Relaxed structures: I4/mcm Ta2Ni(101) on Pm-3m LaMg(100)

4 cells of Ta2Ni(101) on 6 of LaMg(100), with [10-1] along [010]; the film is strained by +1.2% and −3.6% in the plane and +1.2% along its normal. The learned potential PET-MAD placed the film on the substrate, for up to three pairs of terminations. DFT then relaxed up to 6 Å on each side of the interface, with the rest of the substrate held and the rest of the film rigid, and the same atoms of each slab alone.

The interface (18 La, 18 Mg, 28 Ni and 56 Ta atoms), relaxed in r2SCAN+rVV10:
120
Lattice="7.9269 0 0 0 11.8903 0 0 0 38.4" pbc="T T F"
La 3.96 3.962 7.568
La 7.923 3.962 7.568
La 3.96 7.925 7.568
La 7.923 7.925 7.568
La 3.96 11.889 7.568
La 7.923 11.889 7.568
Mg 1.98 1.981 9.413
Mg 5.944 1.981 9.413
Mg 1.98 5.944 9.413
Mg 5.944 5.944 9.413
Mg 1.98 9.908 9.413
Mg 5.944 9.908 9.413
La 3.959 0.001 11.381
La 7.922 0.001 11.381
La 3.959 3.964 11.381
La 7.922 3.964 11.381
La 3.959 7.928 11.381
La 7.922 7.928 11.381
Mg 5.918 9.915 13.227
Mg 2.001 9.779 13.28
Mg 2.21 6.023 13.45
Mg 5.729 6.163 13.358
Mg 6.111 1.729 13.486
Mg 1.849 2.035 13.477
La 7.757 4.382 15.1
La 0.036 11.32 15.341
La 4.422 3.681 15.428
La 4.102 8.283 15.447
La 3.587 11.865 15.532
La 7.875 7.944 15.748
Mg 2.421 5.668 16.468
Mg 6.914 1.973 16.763
Mg 1.713 3.032 17.638
Mg 5.602 6.124 17.673
Mg 1.974 9.467 17.714
Mg 5.634 11.864 17.92
Ni 7.186 4.109 18.043
Ni 7.284 9.921 18.031
Ni 3.29 1.042 18.097
Ni 3.241 7.22 18.154
Ta 0.856 0.181 18.617
Ta 4.821 3.113 18.65
Ta 0.748 6.126 18.664
Ta 4.894 9.125 18.668
Ta 3.231 5.089 19.674
Ta 7.238 2.1 19.788
Ta 7.223 8.07 19.792
Ta 3.298 11.041 19.849
Ni 0.829 4.112 20.02
Ni 4.803 7.085 20.041
Ni 4.82 1.133 20.094
Ni 0.858 10.062 20.053
Ta 2.354 2.091 20.347
Ta 6.301 5.071 20.361
Ta 2.356 8.054 20.376
Ta 6.367 10.981 20.448
Ta 0.813 0.209 21.641
Ta 4.761 3.182 21.633
Ta 0.801 6.137 21.64
Ta 4.766 9.109 21.664
Ni 6.303 1.132 22.005
Ni 2.336 4.102 21.957
Ni 6.295 7.07 21.994
Ni 2.338 10.052 22.009
Ta 7.847 3.191 22.333
Ta 3.878 6.138 22.307
Ta 3.888 0.23 22.385
Ta 7.863 9.122 22.369
Ta 2.271 2.093 23.561
Ta 6.243 5.049 23.553
Ta 2.292 8.006 23.55
Ta 6.247 10.991 23.567
Ni 7.781 1.141 23.919
Ni 3.817 4.114 23.919
Ni 7.781 7.086 23.919
Ni 3.817 10.059 23.919
Ta 5.357 2.081 24.266
Ta 1.393 5.053 24.266
Ta 5.357 8.026 24.266
Ta 1.393 10.999 24.266
Ta 3.786 0.192 25.5
Ta 7.749 3.165 25.5
Ta 3.786 6.137 25.5
Ta 7.749 9.11 25.5
Ni 1.367 1.137 25.832
Ni 5.331 4.109 25.832
Ni 1.367 7.082 25.832
Ni 5.331 10.054 25.832
Ta 6.866 0.197 26.169
Ta 2.903 3.169 26.169
Ta 6.866 6.142 26.169
Ta 2.903 9.114 26.169
Ta 5.299 2.076 27.379
Ta 1.336 5.049 27.379
Ta 5.299 8.021 27.379
Ta 1.336 10.994 27.379
Ni 2.871 1.148 27.762
Ni 6.835 4.121 27.762
Ni 2.871 7.093 27.762
Ni 6.835 10.066 27.762
Ta 0.443 2.055 28.072
Ta 4.407 5.028 28.072
Ta 0.443 8.001 28.072
Ta 4.407 10.973 28.072
Ta 6.844 0.146 29.437
Ta 2.881 3.118 29.437
Ta 6.844 6.091 29.437
Ta 2.881 9.064 29.437
Ni 4.394 1.113 29.662
Ni 0.431 4.086 29.662
Ni 4.394 7.058 29.662
Ni 0.431 10.031 29.662
Ta 1.951 0.098 29.931
Ta 5.914 3.071 29.931
Ta 1.951 6.043 29.931
Ta 5.914 9.016 29.931
Ta 0.437 2.071 30.916
Ta 4.4 5.043 30.916
Ta 0.437 8.016 30.916
Ta 4.4 10.988 30.916

The strained slab of I4/mcm Ta2Ni(101) alone (28 Ni and 56 Ta atoms), relaxed in r2SCAN+rVV10:
84
Lattice="7.9269 0 0 0 11.8903 0 0 0 25.92" pbc="T T F"
Ni 3.257 1.055 6.589
Ni 7.221 4.027 6.589
Ni 3.257 7 6.589
Ni 7.221 9.972 6.589
Ta 0.86 0.211 7.106
Ta 4.823 3.184 7.106
Ta 0.86 6.156 7.106
Ta 4.823 9.129 7.106
Ta 7.244 2.127 8.188
Ta 3.28 5.1 8.188
Ta 7.244 8.072 8.188
Ta 3.28 11.045 8.188
Ni 4.861 1.135 8.428
Ni 0.898 4.108 8.428
Ni 4.861 7.08 8.428
Ni 0.898 10.053 8.428
Ta 2.392 2.118 8.675
Ta 6.355 5.091 8.675
Ta 2.392 8.063 8.675
Ta 6.355 11.036 8.675
Ta 0.841 0.206 10.013
Ta 4.805 3.178 10.013
Ta 0.841 6.151 10.013
Ta 4.805 9.123 10.013
Ni 6.345 1.137 10.369
Ni 2.382 4.11 10.369
Ni 6.345 7.083 10.369
Ni 2.382 10.055 10.369
Ta 3.949 0.215 10.734
Ta 7.913 3.188 10.734
Ta 3.949 6.16 10.734
Ta 7.913 9.133 10.734
Ta 2.342 2.073 11.921
Ta 6.306 5.046 11.921
Ta 2.342 8.018 11.921
Ta 6.306 10.991 11.921
Ni 7.838 1.139 12.29
Ni 3.874 4.111 12.29
Ni 7.838 7.084 12.29
Ni 3.874 10.057 12.29
Ta 5.414 2.079 12.637
Ta 1.45 5.051 12.637
Ta 5.414 8.024 12.637
Ta 1.45 10.996 12.637
Ta 3.843 0.19 13.87
Ta 7.806 3.163 13.87
Ta 3.843 6.135 13.87
Ta 7.806 9.108 13.87
Ni 1.425 1.135 14.203
Ni 5.388 4.107 14.203
Ni 1.425 7.08 14.203
Ni 5.388 10.052 14.203
Ta 6.923 0.194 14.54
Ta 2.96 3.167 14.54
Ta 6.923 6.139 14.54
Ta 2.96 9.112 14.54
Ta 5.356 2.074 15.749
Ta 1.393 5.047 15.749
Ta 5.356 8.019 15.749
Ta 1.393 10.992 15.749
Ni 2.928 1.146 16.133
Ni 6.892 4.119 16.133
Ni 2.928 7.091 16.133
Ni 6.892 10.064 16.133
Ta 0.5 2.053 16.442
Ta 4.464 5.026 16.442
Ta 0.5 7.998 16.442
Ta 4.464 10.971 16.442
Ta 6.901 0.144 17.808
Ta 2.938 3.116 17.808
Ta 6.901 6.089 17.808
Ta 2.938 9.061 17.808
Ni 4.451 1.111 18.033
Ni 0.488 4.083 18.033
Ni 4.451 7.056 18.033
Ni 0.488 10.029 18.033
Ta 2.008 0.096 18.302
Ta 5.972 3.069 18.302
Ta 2.008 6.041 18.302
Ta 5.972 9.014 18.302
Ta 0.494 2.068 19.287
Ta 4.457 5.041 19.287
Ta 0.494 8.013 19.287
Ta 4.457 10.986 19.287

The interface (18 La, 18 Mg, 28 Ni and 56 Ta atoms), relaxed in r2SCAN+rVV10:
120
Lattice="7.9269 0 0 0 11.8903 0 0 0 38.4" pbc="T T F"
Mg 1.984 1.974 7.212
Mg 5.947 1.974 7.212
Mg 1.984 5.938 7.212
Mg 5.947 5.938 7.212
Mg 1.984 9.901 7.212
Mg 5.947 9.901 7.212
La 0 3.959 9.187
La 3.964 3.959 9.187
La 0 7.923 9.187
La 3.964 7.923 9.187
La 0 11.886 9.187
La 3.964 11.886 9.187
Mg 1.984 1.979 11.171
Mg 5.948 1.979 11.171
Mg 1.984 5.942 11.171
Mg 5.948 5.942 11.171
Mg 1.984 9.906 11.171
Mg 5.948 9.906 11.171
La 3.966 0.086 13.086
La 7.874 7.883 13.11
La 7.917 0.171 13.173
La 0.047 3.815 13.193
La 3.956 4.064 13.199
La 3.997 7.664 13.179
Mg 2.148 9.799 14.768
Mg 5.814 9.956 14.861
Mg 2.418 2.062 15.37
Mg 6.395 5.686 15.426
Mg 1.56 5.929 15.401
Mg 5.562 2.128 15.466
La 0.122 11.71 16.333
La 4.165 7.817 16.58
La 0.15 3.154 17.432
La 7.91 8.355 17.415
La 3.933 11.609 17.418
La 3.864 4.924 17.503
Ni 5.425 3.041 18.41
Ni 1.465 6.289 18.356
Ni 5.469 9.467 18.39
Ni 1.393 0.493 18.501
Ta 6.979 5.48 18.968
Ta 2.964 2.393 19.071
Ta 2.938 8.457 19.059
Ta 6.901 11.453 19.134
Ta 5.403 7.361 20.06
Ta 1.415 10.35 20.138
Ta 1.484 4.4 20.181
Ta 5.388 1.417 20.261
Ni 2.977 0.414 20.448
Ni 6.965 3.437 20.382
Ni 3.017 6.369 20.367
Ni 6.957 9.348 20.399
Ta 0.536 1.448 20.74
Ta 4.533 4.344 20.684
Ta 0.544 7.346 20.653
Ta 4.52 10.324 20.692
Ta 2.953 2.493 22.019
Ta 6.92 5.47 21.977
Ta 2.964 8.427 21.983
Ta 6.926 11.392 22.026
Ni 4.505 6.381 22.31
Ni 0.532 9.344 22.337
Ni 4.475 0.43 22.384
Ni 0.522 3.431 22.354
Ta 6.043 2.509 22.745
Ta 2.092 5.484 22.694
Ta 6.05 8.418 22.673
Ta 2.075 11.402 22.728
Ta 0.475 1.392 23.914
Ta 4.438 4.376 23.912
Ta 0.482 7.331 23.905
Ta 4.453 10.284 23.902
Ni 5.979 0.45 24.272
Ni 2.016 3.422 24.272
Ni 5.979 6.395 24.272
Ni 2.016 9.368 24.272
Ta 3.555 1.39 24.619
Ta 7.518 4.362 24.619
Ta 3.555 7.335 24.619
Ta 7.518 10.307 24.619
Ta 5.948 2.474 25.853
Ta 1.984 5.446 25.853
Ta 5.948 8.419 25.853
Ta 1.984 11.391 25.853
Ni 7.493 0.446 26.186
Ni 3.529 3.418 26.186
Ni 7.493 6.391 26.186
Ni 3.529 9.363 26.186
Ta 1.101 2.478 26.523
Ta 5.065 5.45 26.523
Ta 1.101 8.423 26.523
Ta 5.065 11.396 26.523
Ta 3.498 1.385 27.732
Ta 7.461 4.358 27.732
Ta 3.498 7.33 27.732
Ta 7.461 10.303 27.732
Ni 1.069 0.457 28.115
Ni 5.033 3.43 28.115
Ni 1.069 6.402 28.115
Ni 5.033 9.375 28.115
Ta 6.569 1.364 28.425
Ta 2.605 4.337 28.425
Ta 6.569 7.309 28.425
Ta 2.605 10.282 28.425
Ta 1.079 2.427 29.79
Ta 5.043 5.4 29.79
Ta 1.079 8.372 29.79
Ta 5.043 11.345 29.79
Ni 2.593 0.422 30.015
Ni 6.556 3.394 30.015
Ni 2.593 6.367 30.015
Ni 6.556 9.34 30.015
Ta 4.113 2.38 30.284
Ta 0.149 5.352 30.284
Ta 4.113 8.325 30.284
Ta 0.149 11.297 30.284
Ta 6.562 1.379 31.269
Ta 2.599 4.352 31.269
Ta 6.562 7.324 31.269
Ta 2.599 10.297 31.269

The interface (18 La, 18 Mg, 28 Ni and 56 Ta atoms), relaxed in r2SCAN+rVV10:
120
Lattice="7.9269 0 0 0 11.8903 0 0 0 36" pbc="T T F"
La 3.96 3.962 6.578
La 7.923 3.962 6.578
La 3.96 7.925 6.578
La 7.923 7.925 6.578
La 3.96 11.889 6.578
La 7.923 11.889 6.578
Mg 1.98 1.981 8.422
Mg 5.944 1.981 8.422
Mg 1.98 5.944 8.422
Mg 5.944 5.944 8.422
Mg 1.98 9.908 8.422
Mg 5.944 9.908 8.422
La 3.959 0.001 10.39
La 7.922 0.001 10.39
La 3.959 3.964 10.39
La 7.922 3.964 10.39
La 3.959 7.928 10.39
La 7.922 7.928 10.39
Mg 6.21 5.937 12.272
Mg 1.67 5.956 12.276
Mg 5.821 1.903 12.402
Mg 5.952 9.961 12.422
Mg 2.123 1.816 12.552
Mg 2.035 10.044 12.553
La 3.958 7.542 13.914
La 3.914 4.401 14.078
La 7.843 3.736 14.162
La 7.92 8.076 14.367
La 4.293 11.823 14.631
La 7.906 0.032 15.186
Mg 2.302 2.368 15.735
Mg 6.172 5.837 15.771
Mg 2.404 9.485 15.818
Mg 1.628 5.859 16.22
Mg 5.441 2.672 16.405
Mg 5.516 9.068 16.357
Ta 7.882 3.955 17.625
Ta 4.008 6.943 17.619
Ta 3.652 0.757 17.708
Ta 0.08 9.902 17.705
Ni 1.58 7.902 17.831
Ni 5.516 11.017 17.839
Ni 1.359 1.795 17.936
Ni 5.41 4.833 17.915
Ta 3.002 3.898 18.227
Ta 7.053 6.949 18.254
Ta 6.979 0.997 18.372
Ta 3.108 9.883 18.461
Ta 1.481 5.804 19.431
Ta 5.386 2.839 19.54
Ta 5.475 8.804 19.468
Ta 1.456 11.722 19.605
Ni 2.96 1.906 19.837
Ni 6.952 4.892 19.805
Ni 3.005 7.823 19.842
Ni 6.959 10.829 19.852
Ta 4.535 5.798 20.14
Ta 0.552 2.855 20.169
Ta 0.584 8.751 20.156
Ta 4.535 11.756 20.214
Ta 6.904 0.985 21.43
Ta 2.946 3.949 21.406
Ta 6.914 6.907 21.402
Ta 2.954 9.866 21.447
Ni 0.528 4.878 21.74
Ni 4.504 7.835 21.741
Ni 4.473 1.907 21.772
Ni 0.515 10.801 21.779
Ta 2.065 0.973 22.132
Ta 6.031 3.952 22.102
Ta 2.078 6.895 22.093
Ta 6.039 9.874 22.107
Ta 0.468 2.832 23.344
Ta 4.431 5.804 23.344
Ta 0.468 8.777 23.344
Ta 4.431 11.749 23.344
Ni 5.971 1.887 23.691
Ni 2.007 4.86 23.691
Ni 5.971 7.833 23.691
Ni 2.007 10.805 23.691
Ta 3.546 2.827 24.038
Ta 7.51 5.8 24.038
Ta 3.546 8.772 24.038
Ta 7.51 11.745 24.038
Ta 1.982 0.939 25.247
Ta 5.945 3.911 25.247
Ta 1.982 6.884 25.247
Ta 5.945 9.857 25.247
Ni 7.484 1.879 25.605
Ni 3.52 4.851 25.605
Ni 7.484 7.824 25.605
Ni 3.52 10.797 25.605
Ta 5.05 0.957 25.94
Ta 1.086 3.929 25.94
Ta 5.05 6.902 25.94
Ta 1.086 9.875 25.94
Ta 3.47 2.83 27.191
Ta 7.434 5.803 27.191
Ta 3.47 8.775 27.191
Ta 7.434 11.748 27.191
Ni 1.084 1.895 27.491
Ni 5.047 4.868 27.491
Ni 1.084 7.84 27.491
Ni 5.047 10.813 27.491
Ta 6.582 2.842 27.851
Ta 2.619 5.814 27.851
Ta 6.582 8.787 27.851
Ta 2.619 11.76 27.851
Ta 5.026 0.969 28.974
Ta 1.063 3.942 28.974
Ta 5.026 6.914 28.974
Ta 1.063 9.887 28.974
Ni 2.61 1.927 29.463
Ni 6.574 4.899 29.463
Ni 2.61 7.872 29.463
Ni 6.574 10.844 29.463
Ta 0.229 0.962 29.595
Ta 4.193 3.934 29.595
Ta 0.229 6.907 29.595
Ta 4.193 9.879 29.595

The strained slab of I4/mcm Ta2Ni(101) alone (28 Ni and 56 Ta atoms), relaxed in r2SCAN+rVV10:
84
Lattice="7.9269 0 0 0 11.8903 0 0 0 25.6" pbc="T T F"
Ta 3.943 1.025 6.862
Ta 7.906 3.996 6.862
Ta 3.943 6.969 6.862
Ta 7.906 9.941 6.862
Ni 1.542 1.939 6.985
Ni 5.505 4.911 6.985
Ni 1.542 7.884 6.985
Ni 5.505 10.857 6.985
Ta 7.064 0.986 7.459
Ta 3.101 3.959 7.459
Ta 7.064 6.931 7.459
Ta 3.101 9.904 7.459
Ta 5.503 2.835 8.597
Ta 1.54 5.807 8.597
Ta 5.503 8.78 8.596
Ta 1.54 11.752 8.597
Ni 3.061 1.9 8.967
Ni 7.024 4.872 8.967
Ni 3.061 7.845 8.967
Ni 7.024 10.818 8.967
Ta 0.652 2.82 9.267
Ta 4.615 5.792 9.267
Ta 0.652 8.765 9.267
Ta 4.615 11.737 9.267
Ta 6.985 0.957 10.535
Ta 3.021 3.929 10.535
Ta 6.985 6.902 10.535
Ta 3.022 9.875 10.535
Ni 4.567 1.884 10.866
Ni 0.604 4.856 10.866
Ni 4.567 7.829 10.866
Ni 0.604 10.802 10.866
Ta 2.147 0.946 11.217
Ta 6.111 3.918 11.217
Ta 2.147 6.891 11.217
Ta 6.111 9.864 11.217
Ta 0.548 2.818 12.451
Ta 4.511 5.79 12.451
Ta 0.548 8.763 12.451
Ta 4.511 11.735 12.451
Ni 6.051 1.873 12.799
Ni 2.087 4.846 12.799
Ni 6.051 7.819 12.799
Ni 2.087 10.791 12.799
Ta 3.627 2.813 13.146
Ta 7.59 5.786 13.146
Ta 3.627 8.758 13.146
Ta 7.59 11.731 13.146
Ta 2.062 0.925 14.354
Ta 6.026 3.897 14.354
Ta 2.062 6.87 14.354
Ta 6.026 9.842 14.354
Ni 7.564 1.865 14.712
Ni 3.601 4.837 14.712
Ni 7.564 7.81 14.712
Ni 3.601 10.783 14.712
Ta 5.13 0.943 15.047
Ta 1.167 3.915 15.047
Ta 5.13 6.888 15.047
Ta 1.167 9.861 15.047
Ta 3.55 2.816 16.299
Ta 7.514 5.789 16.299
Ta 3.55 8.761 16.299
Ta 7.514 11.734 16.299
Ni 1.164 1.881 16.598
Ni 5.127 4.854 16.598
Ni 1.164 7.827 16.598
Ni 5.127 10.799 16.598
Ta 6.663 2.828 16.959
Ta 2.699 5.801 16.959
Ta 6.663 8.773 16.959
Ta 2.699 11.746 16.959
Ta 5.106 0.955 18.082
Ta 1.143 3.928 18.082
Ta 5.106 6.9 18.082
Ta 1.143 9.873 18.082
Ni 2.69 1.913 18.571
Ni 6.654 4.885 18.571
Ni 2.69 7.858 18.571
Ni 6.654 10.83 18.571
Ta 0.31 0.947 18.703
Ta 4.273 3.92 18.703
Ta 0.31 6.893 18.703
Ta 4.273 9.865 18.703
